Relaxed structures: P-3m1 Ni2In3(0001) on R-3m KNdTe2(0001)

2 cells of Ni2In3(0001) on 2 of KNdTe2(0001), with [11-20] along [11-20]; the film is strained by +5.0% and +5.0% in the plane and −1.9% along its normal. The learned potential PET-MAD placed the film on the substrate, for up to three pairs of terminations. DFT then relaxed up to 6 Å on each side of the interface, with the rest of the substrate held and the rest of the film rigid, and the same atoms of each slab alone.

The interface (18 In, 6 K, 6 Nd, 12 Ni and 12 Te atoms), relaxed in r2SCAN+rVV10:
54
Lattice="-2.2978 3.9799 0 -6.8934 -3.9799 0 0 0 53.76" pbc="T T F"
K -4.619 -0.016 7.333
Te -6.917 -1.343 9.284
Te -4.573 2.665 9.26
Nd -6.913 1.313 11.097
Nd -2.281 1.332 11.092
Te -4.596 0 12.908
Te 0 0 12.908
K -6.893 -1.327 15.194
K -2.298 -1.327 15.194
Te -4.596 -2.653 17.48
Te -2.298 1.327 17.48
Nd -4.596 0 19.251
Nd 0 0 19.251
Te -6.893 -1.327 21.023
Te -2.298 -1.327 21.023
K -4.596 -2.653 23.309
K -2.298 1.327 23.309
Te -4.596 0 25.595
Te 0 0 25.595
Nd -6.904 -1.339 27.323
Nd -4.575 2.662 27.386
Te -6.963 1.27 29.092
Te -2.221 1.37 29.174
K -4.576 -0.029 30.912
In -2.223 1.822 32.47
In -7.361 1.027 32.564
Ni -6.914 -1.344 33.611
Ni -4.615 2.461 33.662
In -4.61 -0.099 34.305
In -0.25 0.044 34.51
Ni -6.931 1.274 35.085
Ni -2.472 1.351 35.081
In -2.446 -1.397 36.191
In -7.005 -1.315 36.16
In -4.721 -2.686 37.663
In -2.423 1.293 37.663
Ni -7.016 -1.36 38.793
Ni -2.421 -1.36 38.793
In -4.719 -0.035 39.5
In -0.124 -0.035 39.5
Ni -4.721 -2.688 40.214
Ni -2.423 1.292 40.214
In -7.019 -1.36 41.344
In -2.424 -1.36 41.344
In -4.721 -2.688 42.837
In -2.423 1.292 42.837
Ni -7.013 -1.365 43.891
Ni -2.417 -1.365 43.891
In -4.724 -0.043 44.734
In -0.128 -0.043 44.734
Ni -4.73 -2.702 45.365
Ni -2.432 1.278 45.365
In -7.03 -1.376 46.455
In -2.435 -1.376 46.455

The slab of R-3m KNdTe2(0001) alone (6 K, 6 Nd and 12 Te atoms), relaxed in r2SCAN+rVV10:
24
Lattice="-2.2978 3.9799 0 -6.8934 -3.9799 0 0 0 38.4" pbc="T T F"
K -4.619 -0.016 7.284
Te -6.917 -1.343 9.235
Te -4.573 2.665 9.211
Nd -6.913 1.313 11.048
Nd -2.281 1.332 11.043
Te -4.596 0 12.859
Te 0 0 12.859
K -6.893 -1.327 15.145
K -2.298 -1.327 15.145
Te -4.596 -2.653 17.43
Te -2.298 1.327 17.43
Nd -4.596 0 19.202
Nd 0 0 19.202
Te -6.893 -1.327 20.974
Te -2.298 -1.327 20.974
K -4.596 -2.653 23.26
K -2.298 1.327 23.26
Te -4.596 0 25.546
Te 0 0 25.546
Nd -6.911 -1.337 27.301
Nd -2.278 -1.316 27.322
Te -4.627 -2.671 29.088
Te -2.266 1.345 29.086
K -4.58 0.009 30.991

The strained slab of P-3m1 Ni2In3(0001) alone (18 In and 12 Ni atoms), relaxed in r2SCAN+rVV10:
30
Lattice="-2.2978 3.9799 0 -6.8934 -3.9799 0 0 0 28" pbc="T T F"
In -4.695 -2.677 7.069
In -2.397 1.303 7.069
Ni -6.997 -1.352 8.092
Ni -2.401 -1.352 8.092
In -4.706 -0.03 8.771
In -0.111 -0.03 8.771
Ni -4.71 -2.686 9.626
Ni -2.412 1.294 9.626
In -7.019 -1.364 10.64
In -2.424 -1.364 10.64
In -4.716 -2.686 12.159
In -2.418 1.294 12.159
Ni -7.012 -1.36 13.289
Ni -2.416 -1.36 13.289
In -4.715 -0.034 13.997
In -0.119 -0.034 13.997
Ni -4.716 -2.687 14.71
Ni -2.419 1.293 14.71
In -7.014 -1.36 15.84
In -2.419 -1.36 15.84
In -4.716 -2.688 17.334
In -2.418 1.292 17.334
Ni -7.008 -1.364 18.387
Ni -2.413 -1.364 18.387
In -4.719 -0.043 19.231
In -0.124 -0.043 19.231
Ni -4.725 -2.701 19.862
Ni -2.427 1.279 19.862
In -7.026 -1.375 20.951
In -2.43 -1.375 20.951
